Relaxed structures: I41/amd BaCu2O2(001) on C2/m Al2O3(100)

1 cell of BaCu2O2(001) on 2 of Al2O3(100), with [010] along [001]; the film is strained by +2.0% and −1.5% in the plane and +0.0% along its normal. The learned potential PET-MAD placed the film on the substrate, for up to three pairs of terminations. DFT then relaxed up to 6 Å on each side of the interface, with the rest of the substrate held and the rest of the film rigid, and the same atoms of each slab alone.

The interface (32 Al, 8 Ba, 16 Cu and 64 O atoms), relaxed in r2SCAN+rVV10:
120
Lattice="0 5.6097 0 -5.8057 0 0 0 0 56" pbc="T T F"
O -4.354 1.139 7.508
O -1.451 1.139 7.508
O -4.355 4.311 7.532
O -1.452 4.311 7.532
Al -2.902 5.534 7.766
Al 0 5.534 7.766
Al -4.354 2.719 8.346
Al -1.451 2.719 8.346
O -5.805 2.703 9.361
O -2.902 2.703 9.361
O -5.805 5.559 9.585
O -2.902 5.559 9.585
Al -4.354 5.522 10.552
Al -1.451 5.522 10.552
Al -5.805 2.798 11.243
Al -2.902 2.798 11.243
O -4.354 3.965 11.335
O -1.451 3.965 11.335
O -4.353 1.454 11.441
O -1.451 1.454 11.441
O -2.903 2.636 13.189
O 0 2.636 13.189
O -2.903 0.106 13.317
O 0 0.106 13.317
Al -4.354 1.284 13.359
Al -1.451 1.284 13.359
Al -2.903 4.162 14.127
Al 0 4.162 14.127
O -4.354 4.113 15.109
O -1.451 4.113 15.109
O -4.354 1.406 15.218
O -1.451 1.406 15.218
Al -2.903 1.357 16.199
Al 0 1.357 16.199
Al -4.354 4.235 16.967
Al -1.451 4.235 16.967
O -2.903 5.413 17.009
O 0 5.413 17.009
O -2.903 2.883 17.137
O 0 2.883 17.137
O -4.354 4.061 18.891
O -1.451 4.061 18.891
O -4.354 1.531 19.019
O -1.451 1.531 19.019
Al -2.903 2.709 19.061
Al 0 2.709 19.061
Al -4.354 5.587 19.829
Al -1.451 5.587 19.829
O -2.903 5.538 20.811
O 0 5.538 20.811
O -2.903 2.831 20.919
O 0 2.831 20.919
Al -4.354 2.782 21.901
Al -1.451 2.782 21.901
Al -2.903 0.05 22.669
Al 0 0.05 22.669
O -4.354 1.228 22.711
O -1.451 1.228 22.711
O -4.354 4.308 22.839
O -1.451 4.308 22.839
O -5.8 5.484 24.605
O -2.906 5.483 24.597
O -2.909 2.948 24.715
O -5.798 2.951 24.73
Al -4.351 4.131 24.767
Al -1.453 4.122 24.757
Al -2.926 1.399 25.544
Al -5.774 1.4 25.558
O -1.454 1.377 26.491
O -4.343 1.356 26.57
O -4.345 4.242 26.638
O -1.465 4.231 26.615
Al -2.895 4.184 27.613
Al -0.014 4.222 27.584
Al -1.431 1.486 28.295
O -0.032 0.14 28.499
O -2.904 2.649 28.509
O -5.805 2.679 28.467
O -2.863 0.122 28.562
Al -4.378 1.397 28.601
Cu -1.812 5.194 30.147
O -4.475 1.33 30.521
Ba -4.597 4.042 30.826
O -1.225 3.719 31.006
Cu -0.265 1.282 31.605
Cu -2.984 1.25 31.669
O -1.616 1.226 32.889
Ba -1.687 4.078 33.323
O -4.566 4.034 33.406
Cu -4.53 2.641 34.566
Cu -4.53 5.42 34.576
O -4.489 1.23 35.709
Ba -1.586 1.23 35.794
O -1.586 4.035 35.923
Cu -3.038 4.034 37.046
Cu -0.136 4.034 37.047
O -4.489 4.034 38.17
Ba -4.489 1.229 38.299
O -1.586 1.23 38.384
Cu -1.586 2.632 39.553
Cu -1.586 5.437 39.554
O -1.586 4.034 40.723
Ba -4.489 4.034 40.809
O -4.489 1.23 40.938
Cu -3.038 1.229 42.062
Cu -0.135 1.229 42.061
O -1.586 1.229 43.184
Ba -1.586 4.034 43.313
O -4.489 4.034 43.398
Cu -4.48 2.651 44.612
Cu -4.481 5.418 44.62
O -4.485 1.234 45.787
O -1.544 4.114 45.832
Ba -1.565 1.23 45.856
Cu -3.075 4.071 46.858
Cu -0.027 4.074 46.862
O -4.462 4.077 48.031
O -1.902 1.283 48.434
Cu -1.504 3.04 48.411
Ba -4.408 1.19 48.491

The strained slab of I41/amd BaCu2O2(001) alone (8 Ba, 16 Cu and 16 O atoms), relaxed in r2SCAN+rVV10:
40
Lattice="0 5.6097 0 -5.8057 0 0 0 0 32" pbc="T T F"
Cu -1.647 0.204 7.127
Ba -4.56 3.965 7.097
O -1.325 4.056 7.098
O -4.503 1.249 7.52
Cu -3.115 1.246 8.665
Cu -0.093 1.241 8.683
O -1.615 1.275 9.711
Ba -1.602 4.003 9.712
O -4.5 4.012 9.772
Cu -4.491 2.594 10.947
Cu -4.491 5.426 10.947
O -4.475 1.203 12.153
Ba -1.572 1.203 12.239
O -1.572 4.008 12.368
Cu -3.024 4.008 13.491
Cu -0.121 4.008 13.492
O -4.475 4.008 14.615
Ba -4.475 1.203 14.744
O -1.572 1.203 14.829
Cu -1.572 2.606 15.998
Cu -1.572 5.411 15.998
O -1.572 4.008 17.168
Ba -4.475 4.008 17.253
O -4.475 1.204 17.382
Cu -3.024 1.203 18.507
Cu -0.121 1.203 18.505
O -1.572 1.203 19.629
O -4.475 4.008 19.843
Ba -1.572 4.008 19.758
Cu -4.466 2.624 21.057
Cu -4.466 5.391 21.065
O -4.471 1.208 22.231
Ba -1.55 1.204 22.301
O -1.53 4.087 22.276
Cu -3.061 4.045 23.303
Cu -0.013 4.048 23.306
O -4.448 4.051 24.476
Ba -4.394 1.164 24.936
O -1.888 1.256 24.879
Cu -1.49 3.014 24.856
